Relaxed structures: PtSi on In2AsP(110)

The contact is strained to fit the semiconductor's face, in one or more orientations, and the learned potential PET-MAD chose the terminations. DFT then relaxed each cell, with the semiconductor's middle held.

A periodic cell with two interfaces (As24In52P28Pt59Si50), relaxed in r2SCAN:
213
Lattice="0 6.001 0 -16.9916 0 0 -0.4454 2.9584 43.4859" pbc="T T T"
P -14.868 1.5 1.062
P -10.62 1.5 1.062
P -6.372 1.5 1.062
P -2.124 1.5 1.062
In -16.992 6.048 1.062
In -12.744 6.048 1.062
In -8.496 6.048 1.062
In -4.248 6.048 1.062
In -14.868 2.953 3.186
In -10.62 2.953 3.186
In -6.372 2.953 3.186
In -2.124 2.953 3.186
As -16.992 4.501 3.186
As -12.744 4.501 3.186
As -8.496 4.501 3.186
As -4.248 4.501 3.186
P -14.868 1.5 5.309
P -10.62 1.5 5.309
P -6.372 1.5 5.309
P -2.124 1.5 5.309
In -16.992 6.048 5.309
In -12.744 6.048 5.309
In -8.496 6.048 5.309
In -4.248 6.048 5.309
In -10.672 2.951 7.428
In -6.375 2.982 7.383
In -2.078 2.951 7.428
As -8.524 4.469 7.402
As -4.227 4.47 7.402
In -14.872 2.899 7.501
As -16.959 4.51 7.477
As -12.784 4.509 7.476
P -6.378 1.474 9.447
P -10.643 1.421 9.503
P -2.113 1.423 9.505
In -8.494 6.058 9.473
In -4.261 6.059 9.472
P -14.874 1.516 9.723
In -16.955 6.002 9.664
In -12.794 6.002 9.661
In -6.38 2.94 11.503
In -10.544 2.884 11.565
In -2.215 2.888 11.567
As -8.471 4.516 11.564
As -4.29 4.516 11.562
As -17.06 4.39 11.777
As -12.695 4.382 11.768
In -14.882 2.847 12.025
P -6.381 2.212 13.998
P -10.151 2.26 14.068
P -2.606 2.264 14.069
In -11.922 5.18 14.139
In -8.266 5.267 14.059
In -4.498 5.267 14.057
P -14.881 1.372 14.202
In -0.841 5.185 14.153
Pt -8.173 2.885 15.47
Pt -4.588 2.886 15.466
Pt -6.383 6.497 15.521
Pt -10.034 6.529 15.609
Pt -2.738 6.532 15.606
Pt -11.614 2.945 15.767
Pt -1.152 2.944 15.777
Pt -13.32 6.634 15.837
Pt -14.873 2.948 15.944
Pt -16.422 6.628 15.856
Si -6.379 4.223 16.355
Si -9.848 4.291 16.477
Si -2.918 4.293 16.484
Si -16.5 4.414 16.621
Si -13.251 4.424 16.608
Si -8.127 1.21 17.268
Si -4.635 1.208 17.269
Si -11.557 1.265 17.5
Si -1.205 1.256 17.498
Si -14.866 1.312 17.677
Pt -8.097 3.473 18.32
Pt -4.677 3.476 18.327
Pt -6.385 5.822 18.277
Pt -9.78 5.847 18.376
Pt -2.977 5.84 18.383
Pt -11.517 3.518 18.559
Pt -1.238 3.514 18.557
Pt -16.573 5.87 18.62
Pt -13.165 5.865 18.616
Pt -14.862 3.546 18.727
Si -6.389 2.115 19.357
Si -9.765 2.135 19.465
Si -3.01 2.137 19.455
Si -13.146 2.145 19.678
Si -16.58 2.157 19.664
Si -8.09 5.121 20.163
Si -4.703 5.128 20.158
Si -11.464 5.134 20.373
Si -1.303 5.147 20.36
Si -14.855 5.179 20.49
Pt -6.404 6.519 21.216
Pt -8.092 2.887 21.301
Pt -4.71 2.89 21.296
Pt -9.733 6.523 21.314
Pt -3.043 6.526 21.298
Pt -1.314 2.866 21.417
Pt -14.856 2.866 21.532
Pt -11.461 2.87 21.487
Pt -16.602 6.534 21.463
Pt -13.13 6.53 21.507
Si -6.399 4.265 22.299
Si -9.742 4.269 22.392
Si -3.038 4.258 22.357
Si -16.605 4.238 22.485
Si -13.141 4.255 22.527
Si -4.715 7.268 23.142
Si -1.318 7.249 23.243
Si -8.076 7.278 23.158
Si -14.869 7.242 23.333
Si -11.454 7.255 23.314
Pt -6.395 5.865 24.123
Pt -8.082 3.523 24.22
Pt -4.722 3.512 24.237
Pt -9.718 5.878 24.218
Pt -3.044 5.856 24.169
Pt -1.312 3.526 24.278
Pt -16.606 5.867 24.299
Pt -14.869 3.519 24.38
Pt -11.458 3.526 24.366
Pt -13.155 5.875 24.362
Si -6.391 2.133 25.258
Si -3.042 2.143 25.272
Si -9.751 2.131 25.361
Si -16.6 2.151 25.376
Si -13.16 2.134 25.452
Si -8.082 5.118 26.076
Si -4.705 5.13 26.052
Si -1.318 5.131 26.095
Si -14.877 5.13 26.209
Si -11.479 5.125 26.208
Pt -6.409 6.513 27.031
Pt -2.998 6.519 27.044
Pt -8.057 2.84 27.134
Pt -1.332 2.847 27.139
Pt -16.626 6.484 27.146
Pt -9.745 6.48 27.144
Pt -14.879 2.833 27.278
Pt -11.482 2.828 27.284
Pt -4.7 2.83 27.315
Pt -13.185 6.477 27.295
Si -6.333 4.29 28.088
Si -3.066 4.288 28.093
Si -16.671 4.206 28.223
Si -9.699 4.214 28.225
Si -13.178 4.208 28.342
Si -7.937 7.335 29.116
Si -1.444 7.328 29.104
Si -14.91 7.27 29.178
Si -11.452 7.27 29.189
Si -4.691 7.618 29.452
Pt -6.236 5.902 29.784
Pt -3.148 5.902 29.79
Pt -7.863 3.597 29.865
Pt -1.525 3.591 29.861
Pt -16.675 5.922 29.912
Pt -9.688 5.925 29.928
Pt -15.027 3.529 30.026
Pt -11.337 3.531 30.036
Pt -13.182 5.887 30.141
In -16.922 2.207 31.474
In -9.446 2.208 31.487
In -13.185 2.29 31.528
P -15.111 5.255 31.555
P -11.261 5.258 31.561
In -4.684 2.926 31.724
P -6.67 4.557 31.651
P -2.701 4.558 31.655
In -6.874 5.866 33.848
In -2.5 5.868 33.851
As -4.688 7.373 33.869
As -8.981 7.459 33.941
As -0.396 7.464 33.934
As -13.188 7.496 34.017
In -15.285 5.916 34.071
In -11.09 5.919 34.077
In -4.691 2.951 35.985
P -6.794 4.463 36.031
P -2.588 4.463 36.031
In -13.188 3.037 36.101
In -8.896 3.018 36.056
In -0.486 3.017 36.054
P -15.324 4.416 36.106
P -11.051 4.415 36.106
In -15.313 5.911 38.177
In -11.065 5.911 38.177
In -6.817 5.911 38.177
In -2.569 5.911 38.177
As -13.189 7.46 38.177
As -8.941 7.46 38.177
As -4.693 7.46 38.177
As -0.445 7.46 38.177
In -13.189 3.006 40.3
In -8.941 3.006 40.3
In -4.693 3.006 40.3
In -0.445 3.006 40.3
P -15.313 4.459 40.3
P -11.065 4.459 40.3
P -6.817 4.459 40.3
P -2.569 4.459 40.3
In -15.313 5.911 42.424
In -11.065 5.911 42.424
In -6.817 5.911 42.424
In -2.569 5.911 42.424
As -13.189 7.46 42.424
As -8.941 7.46 42.424
As -4.693 7.46 42.424
As -0.445 7.46 42.424

A periodic cell with two interfaces (As25In52P28Pt55Si51), relaxed in r2SCAN:
211
Lattice="0 6.001 0 -16.9916 0 0 -2.7814 0.0902 43.7401" pbc="T T T"
In -16.992 0.047 1.062
In -12.744 0.047 1.062
In -8.496 0.047 1.062
In -4.248 0.047 1.062
P -14.868 1.5 1.062
P -10.62 1.5 1.062
P -6.372 1.5 1.062
P -2.124 1.5 1.062
In -14.868 2.953 3.186
In -10.62 2.953 3.186
In -6.372 2.953 3.186
In -2.124 2.953 3.186
As -16.992 4.501 3.186
As -12.744 4.501 3.186
As -8.496 4.501 3.186
As -4.248 4.501 3.186
In -16.992 0.047 5.309
In -12.744 0.047 5.309
In -8.496 0.047 5.309
In -4.248 0.047 5.309
P -14.868 1.5 5.309
P -10.62 1.5 5.309
P -6.372 1.5 5.309
P -2.124 1.5 5.309
In -14.892 2.953 7.423
In -10.635 2.961 7.431
In -2.14 2.959 7.42
As -17.011 4.494 7.428
As -12.766 4.498 7.407
As -8.507 4.5 7.431
As -4.263 4.508 7.44
In -6.384 2.949 7.45
In -12.777 0.097 9.486
In -8.551 0.057 9.542
In -4.261 0.084 9.547
P -14.937 1.494 9.535
P -2.116 1.498 9.539
P -10.652 1.519 9.565
P -6.407 1.484 9.589
In -17.019 6.008 9.565
As -12.846 4.377 11.447
In -15.04 3.003 11.61
In -2.054 2.99 11.618
As -4.279 4.382 11.561
As -8.541 4.464 11.623
In -10.675 2.95 11.731
In -6.46 2.886 11.75
As -17.036 4.686 11.831
In -13.032 5.884 13.495
P -10.828 1.212 13.642
P -2.22 1.608 13.834
P -14.835 1.697 13.798
In -3.825 5.52 13.808
In -8.693 5.756 13.867
P -7.068 1.817 14.048
In -16.893 0.103 14.231
Pt -4.774 1.976 14.44
Si -14.186 2.806 15.733
Si -11.199 0.601 15.814
Si -2.613 2.74 15.77
Si -8.179 2.804 15.882
Pt -10.095 4.427 16.006
Pt -1.734 4.939 15.983
Pt -13.084 4.967 15.998
Si -5.524 0.544 16.078
Pt -4.503 4.323 16.085
Pt -15.942 4.379 16.05
Pt -7.329 5.004 16.182
Pt -12.965 1.437 17.359
Pt -10.075 1.997 17.502
Si -17.584 3.578 17.545
Si -11.862 3.609 17.481
Si -14.827 5.791 17.532
Pt -1.609 1.397 17.61
Si -3.387 5.734 17.647
Pt -7.271 1.377 17.732
Pt -15.735 2.035 17.693
Pt -4.418 1.987 17.736
Si -6.233 3.602 17.733
Si -9.093 5.765 17.66
Pt -12.9 5.052 19.128
Si -11.134 0.718 19.32
Si -13.947 2.728 19.272
Pt -1.537 5.004 19.275
Si -16.77 0.687 19.352
Si -2.603 2.73 19.355
Pt -10.073 4.386 19.409
Pt -4.379 4.36 19.434
Si -5.446 0.672 19.483
Si -8.308 2.722 19.468
Pt -15.709 4.421 19.467
Pt -7.236 5.02 19.487
Si -11.944 3.737 21.042
Pt -12.974 1.395 21.067
Pt -1.658 1.357 21.063
Si -17.572 3.683 21.099
Pt -15.809 2.033 21.197
Pt -10.166 2.036 21.159
Si -14.717 5.742 21.168
Si -9.11 5.729 21.19
Si -3.434 5.707 21.203
Pt -7.334 1.376 21.277
Pt -4.5 2.021 21.295
Si -6.261 3.688 21.258
Si -16.783 0.676 22.932
Si -11.158 0.695 22.938
Si -13.94 2.701 22.913
Si -2.621 2.727 22.884
Pt -12.903 5.024 22.875
Pt -1.569 5.012 22.855
Si -5.484 0.669 23.039
Si -8.32 2.728 23.032
Pt -15.714 4.386 22.968
Pt -10.087 4.396 22.963
Pt -4.427 4.382 23.005
Pt -7.262 5.027 23.071
Pt -1.647 1.37 24.604
Pt -12.986 1.357 24.743
Pt -15.803 2.031 24.723
Pt -10.182 2.045 24.703
Si -17.573 3.691 24.684
Si -11.959 3.711 24.74
Si -14.739 5.717 24.73
Si -9.108 5.752 24.748
Pt -7.34 1.387 24.845
Pt -4.515 2.026 24.8
Si -3.407 5.732 24.752
Si -6.292 3.723 24.881
Si -2.573 2.734 26.417
Pt -10.104 4.416 26.445
Si -16.738 0.674 26.52
Si -11.173 0.674 26.536
Si -13.995 2.693 26.51
Pt -15.728 4.383 26.492
Pt -4.386 4.38 26.518
Pt -18.525 5.026 26.485
Si -5.47 0.675 26.575
Si -8.328 2.736 26.606
Pt -12.938 4.979 26.578
Pt -7.276 5.054 26.736
Pt -18.528 1.44 28.107
Pt -12.958 1.375 28.234
Pt -15.679 1.958 28.208
Pt -10.096 2.03 28.184
Si -3.344 5.796 28.22
Pt -4.407 2.013 28.331
Si -11.948 3.569 28.307
Si -17.454 3.659 28.313
Si -9.206 5.797 28.348
Si -6.243 3.604 28.375
Si -14.903 5.699 28.444
Pt -7.324 1.443 28.495
Si -2.612 2.922 29.825
Pt -10.305 4.38 29.83
Pt -4.489 4.474 29.81
Pt -13.057 4.951 29.849
Pt -18.592 5.081 29.839
Pt -7.44 4.989 29.857
Si -5.553 0.652 30.034
Si -13.837 2.734 30.103
Si -8.522 2.825 30.124
Pt -15.805 4.111 30.07
P -18.563 1.269 30.893
In -11.129 0.161 31.622
As -16.7 2.264 31.756
In -15.317 5.966 31.914
P -13.262 1.592 31.964
In -3.295 5.656 32.049
P -9.099 1.74 32.071
P -5.194 1.324 32.205
In -7.333 5.923 32.363
As -11.271 4.76 34.011
In -13.33 3.111 34.118
In -4.935 2.98 34.192
In -17.474 3.07 34.172
As -2.744 4.429 34.237
As -15.429 4.706 34.229
In -9.307 3.063 34.252
As -7.096 4.426 34.411
In -11.314 0.1 36.274
In -2.762 0.119 36.287
In -15.461 0.205 36.348
P -4.898 1.547 36.319
P -17.629 1.591 36.28
P -9.208 1.566 36.328
P -13.357 1.66 36.277
In -7.056 0.173 36.351
In -17.649 3.043 38.431
In -13.401 3.043 38.431
In -9.153 3.043 38.431
In -4.905 3.043 38.431
As -15.525 4.591 38.431
As -11.277 4.591 38.431
As -7.029 4.591 38.431
As -2.781 4.591 38.431
In -15.525 0.137 40.555
In -11.277 0.137 40.555
In -7.029 0.137 40.555
In -2.781 0.137 40.555
P -17.649 1.591 40.555
P -13.401 1.591 40.555
P -9.153 1.591 40.555
P -4.905 1.591 40.555
In -17.649 3.043 42.678
In -13.401 3.043 42.678
In -9.153 3.043 42.678
In -4.905 3.043 42.678
As -15.525 4.591 42.678
As -11.277 4.591 42.678
As -7.029 4.591 42.678
As -2.781 4.591 42.678

A periodic cell with two interfaces (As18In39P21Pt38Si32), relaxed in r2SCAN:
148
Lattice="0 6.001 0 -12.7437 0 0 -4.5473 2.988 41.1348" pbc="T T T"
P -10.62 1.5 1.062
P -6.372 1.5 1.062
P -2.124 1.5 1.062
In -12.744 6.048 1.062
In -8.496 6.048 1.062
In -4.248 6.048 1.062
In -10.62 2.953 3.186
In -6.372 2.953 3.186
In -2.124 2.953 3.186
As -12.744 4.501 3.186
As -8.496 4.501 3.186
As -4.248 4.501 3.186
P -10.62 1.5 5.309
P -6.372 1.5 5.309
P -2.124 1.5 5.309
In -12.744 6.048 5.309
In -8.496 6.048 5.309
In -4.248 6.048 5.309
In -6.384 3.015 7.361
As -8.553 4.486 7.407
As -4.214 4.489 7.406
In -10.669 2.926 7.478
In -2.086 2.944 7.47
As -12.744 4.542 7.488
P -6.4 1.415 9.34
In -8.581 6.078 9.485
In -4.193 6.124 9.458
P -10.664 1.545 9.688
P -2.092 1.554 9.668
In -12.759 6.035 9.68
In -6.394 2.963 11.298
As -4.253 4.451 11.448
As -8.492 4.495 11.553
As -12.793 4.483 11.839
In -10.628 2.97 11.902
In -2.205 2.852 11.965
P -6.25 1.835 13.564
In -4.768 5.509 13.749
In -7.81 5.727 13.745
Pt -3.943 2.19 14.244
In -12.657 5.664 14.225
P -1.657 1.657 14.398
P -10.758 2.02 14.367
Pt -6.332 3.372 15.329
Pt -12.784 3.042 15.549
Pt -9.729 6.038 15.508
Pt -3.039 6.032 15.753
Si -10.393 3.746 15.88
Si -3.967 3.809 16.01
Si -7.948 4.722 16.392
Si -14.238 4.595 16.645
Pt -8.652 2.445 17.042
Pt -11.958 5.347 17.014
Pt -5.568 5.449 17.019
Si -6.32 1.716 17.2
Pt -2.284 2.372 17.244
Si -12.701 1.605 17.503
Si -10.2 6.739 17.917
Si -3.845 6.727 18.028
Pt -11.028 3.022 18.487
Pt -4.711 3.048 18.457
Pt -7.828 6.089 18.457
Pt -14.115 6.041 18.699
Si -8.607 3.763 19.024
Si -2.248 3.719 19.205
Si -6.076 4.764 19.475
Si -12.418 4.676 19.636
Pt -10.083 5.385 19.977
Pt -6.902 2.421 20.076
Pt -3.726 5.396 20.059
Pt -13.232 2.386 20.248
Si -10.891 1.68 20.544
Si -4.54 1.741 20.557
Si -8.354 6.753 21.007
Si -14.744 6.736 21.143
Pt -9.235 3.069 21.563
Pt -2.85 3.073 21.641
Pt -5.936 6.077 21.615
Pt -12.293 6.07 21.703
Si -6.785 3.738 22.114
Si -13.176 3.752 22.252
Si -10.638 4.681 22.721
Si -4.245 4.742 22.697
Pt -8.299 5.387 23.01
Pt -5.062 2.4 23.199
Pt -14.626 5.423 23.183
Pt -11.445 2.385 23.285
Si -9.11 7.676 23.628
Si -2.708 1.766 23.782
Si -6.54 6.722 24.05
Si -12.922 6.765 24.236
Pt -7.418 3.043 24.566
Pt -13.698 3.094 24.799
Pt -10.5 6.023 24.776
Pt -4.078 6.052 24.794
Si -4.946 3.728 25.232
Si -11.328 3.741 25.345
Si -8.831 4.607 25.776
Si -15.209 4.718 26.044
Pt -6.51 5.373 26.006
Pt -3.219 2.449 26.23
Pt -12.874 5.451 26.221
Pt -9.573 2.344 26.25
Si -7.294 7.591 26.614
Si -13.576 7.73 26.861
Si -4.821 6.813 27.23
Si -11.134 6.749 27.39
Pt -5.757 3.03 27.511
Pt -11.797 3.042 27.749
Pt -8.741 6.048 27.732
Pt -15.189 6.373 27.914
P -7.127 4.687 28.913
P -10.767 5.019 28.897
In -8.822 2.652 29.045
Pt -4.826 5.186 28.976
In -4.004 2.499 29.489
In -13.711 2.723 29.511
P -15.273 4.829 29.673
In -6.645 5.837 31.326
In -10.898 5.959 31.366
As -8.761 7.505 31.455
As -13.045 7.475 31.698
As -4.568 7.425 31.774
In -15.158 5.963 31.935
In -8.794 3.017 33.649
P -6.72 4.547 33.622
P -10.875 4.556 33.601
In -12.943 3.072 33.748
In -4.63 3.099 33.761
P -15.151 4.368 33.854
In -15.167 5.941 35.826
In -10.919 5.941 35.826
In -6.671 5.941 35.826
As -13.043 7.489 35.826
As -8.795 7.489 35.826
As -4.547 7.489 35.826
In -13.043 3.035 37.949
In -8.795 3.035 37.949
In -4.547 3.035 37.949
P -15.167 4.488 37.949
P -10.919 4.488 37.949
P -6.671 4.488 37.949
In -15.167 5.941 40.073
In -10.919 5.941 40.073
In -6.671 5.941 40.073
As -13.043 7.489 40.073
As -8.795 7.489 40.073
As -4.547 7.489 40.073

A periodic cell with two interfaces (As25In51P26Pt60Si50), relaxed in r2SCAN:
212
Lattice="0 6.001 0 -16.9916 0 0 -4.2363 1.6259 43.3364" pbc="T T T"
In -16.992 0.047 1.062
In -12.744 0.047 1.062
In -8.496 0.047 1.062
In -4.248 0.047 1.062
P -14.868 1.5 1.062
P -10.62 1.5 1.062
P -6.372 1.5 1.062
P -2.124 1.5 1.062
In -14.868 2.953 3.186
In -10.62 2.953 3.186
In -6.372 2.953 3.186
In -2.124 2.953 3.186
As -16.992 4.501 3.186
As -12.744 4.501 3.186
As -8.496 4.501 3.186
As -4.248 4.501 3.186
P -14.868 1.5 5.309
P -10.62 1.5 5.309
P -6.372 1.5 5.309
P -2.124 1.5 5.309
In -16.992 6.048 5.309
In -12.744 6.048 5.309
In -8.496 6.048 5.309
In -4.248 6.048 5.309
In -6.379 2.936 7.447
In -14.847 2.962 7.393
In -10.613 2.971 7.414
In -2.15 2.999 7.387
As -16.985 4.482 7.418
As -12.738 4.501 7.433
As -8.485 4.521 7.471
As -4.279 4.532 7.477
P -14.844 1.443 9.456
P -10.692 1.478 9.508
P -2.094 1.505 9.472
In -16.982 6.074 9.491
P -6.379 1.538 9.628
In -12.759 5.965 9.61
In -8.556 6.091 9.605
In -4.218 6.097 9.616
In -14.889 2.862 11.536
In -1.981 2.924 11.568
In -6.356 3.263 11.558
As -16.913 4.547 11.619
In -10.678 2.845 11.658
As -8.673 4.573 11.738
As -12.806 4.425 11.756
As -4.037 4.583 11.77
P -11.418 1.431 13.813
P -15.688 1.8 13.825
P -17.974 1.817 13.855
P -6.468 2.585 13.963
In -16.753 5.123 14.191
In -9.578 5.308 14.198
In -3.381 5.102 14.349
In -13.121 5.327 14.273
As -6.467 6.286 14.318
Pt -11.448 3.288 15.392
Pt -14.986 3.41 15.507
Pt -8.085 3.256 15.641
Pt -18.445 3.414 15.574
Pt -4.904 3.206 15.681
Pt -15.032 6.541 15.934
Pt -18.435 6.521 15.951
Pt -11.336 6.402 16.189
Pt -8.085 6.38 16.24
Pt -4.856 6.37 16.232
Si -13.198 2.291 16.652
Si -3.136 2.244 16.806
Si -9.81 2.261 16.825
Si -16.683 2.366 16.829
Si -6.519 2.192 17.05
Si -11.524 4.447 17.543
Si -14.939 4.641 17.569
Si -8.183 4.464 17.697
Si -4.775 4.458 17.711
Si -18.417 4.592 17.658
Pt -13.282 6.563 18.342
Pt -16.695 6.505 18.366
Pt -3.006 6.471 18.43
Pt -9.793 6.475 18.529
Pt -6.428 6.366 18.609
Pt -13.249 3.576 19
Pt -9.914 3.492 19.081
Pt -16.635 3.571 19.053
Pt -6.5 3.465 19.159
Pt -3.084 3.477 19.15
Si -14.969 1.57 19.725
Si -11.567 1.51 19.782
Si -18.346 1.557 19.81
Si -8.132 1.483 19.901
Si -4.716 1.493 19.862
Si -16.665 5.406 20.632
Si -13.26 5.371 20.6
Si -9.858 5.322 20.702
Si -3.053 5.341 20.681
Si -6.452 5.306 20.806
Pt -18.355 3.39 21.448
Pt -14.932 3.377 21.403
Pt -11.555 3.351 21.424
Pt -8.177 3.339 21.487
Pt -4.79 3.343 21.495
Pt -11.581 6.344 22.013
Pt -18.364 6.375 22.029
Pt -14.945 6.371 21.977
Pt -8.177 6.315 22.128
Pt -4.71 6.338 22.1
Si -9.885 2.325 22.819
Si -16.639 2.387 22.767
Si -13.256 2.363 22.773
Si -3.052 2.366 22.842
Si -6.471 2.318 22.852
Si -14.95 4.544 23.646
Si -18.363 4.537 23.689
Si -11.552 4.499 23.658
Si -8.161 4.472 23.744
Si -4.765 4.495 23.736
Pt -16.678 6.525 24.307
Pt -13.224 6.506 24.34
Pt -9.918 6.48 24.406
Pt -6.428 6.466 24.417
Pt -3.051 6.527 24.448
Pt -6.451 3.421 25.132
Pt -16.652 3.485 25.067
Pt -13.252 3.489 25.057
Pt -9.889 3.451 25.095
Pt -3.05 3.518 25.112
Si -14.953 1.57 25.651
Si -11.574 1.502 25.844
Si -8.173 1.456 25.785
Si -18.342 1.559 25.805
Si -4.754 1.482 25.885
Si -16.662 5.377 26.528
Si -9.889 5.3 26.647
Si -13.222 5.363 26.596
Si -6.466 5.271 26.654
Si -3.07 5.362 26.731
Pt -14.928 3.378 27.418
Pt -11.548 3.318 27.499
Pt -8.173 3.255 27.483
Pt -18.425 3.375 27.509
Pt -4.729 3.289 27.552
Pt -14.965 6.433 27.758
Pt -8.174 6.274 27.917
Pt -18.262 6.357 27.939
Pt -11.547 6.278 28.017
Pt -4.854 6.261 28.033
Si -16.663 2.433 28.78
Si -9.889 2.339 28.9
Si -6.452 2.328 28.898
Si -13.259 2.421 28.858
Si -3.05 2.411 29.019
Si -14.966 4.673 29.506
Si -8.181 4.503 29.708
Si -18.207 4.692 29.821
Si -4.8 4.593 29.97
Si -11.589 4.654 29.966
Pt -16.452 6.509 30.125
Pt -13.436 6.462 30.123
Pt -3.005 6.34 30.153
Pt -9.793 6.389 30.267
Pt -6.598 6.395 30.3
Pt -16.422 3.508 30.946
Pt -13.517 3.568 31.005
Pt -9.797 3.421 31.129
Pt -6.595 3.405 31.134
Pt -19.897 3.606 31.141
P -8.228 1.434 31.781
P -14.923 1.688 31.783
In -18.26 1.58 31.988
In -11.692 1.622 31.971
In -4.669 1.617 31.979
In -14.861 4.588 33.474
In -10.473 4.385 33.62
In -6.342 4.452 33.625
In -19.247 4.368 33.707
As -17.16 6.012 33.826
As -8.416 6.197 33.765
As -12.568 6.013 33.858
As -4.297 6.062 34.008
P -14.861 3.187 35.778
In -16.962 1.666 35.887
In -12.743 1.697 35.9
In -8.472 1.71 35.942
P -19.117 3.087 35.943
P -10.587 3.133 35.9
P -6.394 3.179 35.897
In -4.287 1.73 35.987
In -19.104 4.579 38.027
In -14.856 4.579 38.027
In -10.608 4.579 38.027
In -6.36 4.579 38.027
As -16.98 6.127 38.027
As -12.732 6.127 38.027
As -8.484 6.127 38.027
As -4.236 6.127 38.027
In -16.98 1.673 40.151
In -12.732 1.673 40.151
In -8.484 1.673 40.151
In -4.236 1.673 40.151
P -19.104 3.126 40.151
P -14.856 3.126 40.151
P -10.608 3.126 40.151
P -6.36 3.126 40.151
In -19.104 4.579 42.275
In -14.856 4.579 42.275
In -10.608 4.579 42.275
In -6.36 4.579 42.275
As -16.98 6.127 42.275
As -12.732 6.127 42.275
As -8.484 6.127 42.275
As -4.236 6.127 42.275
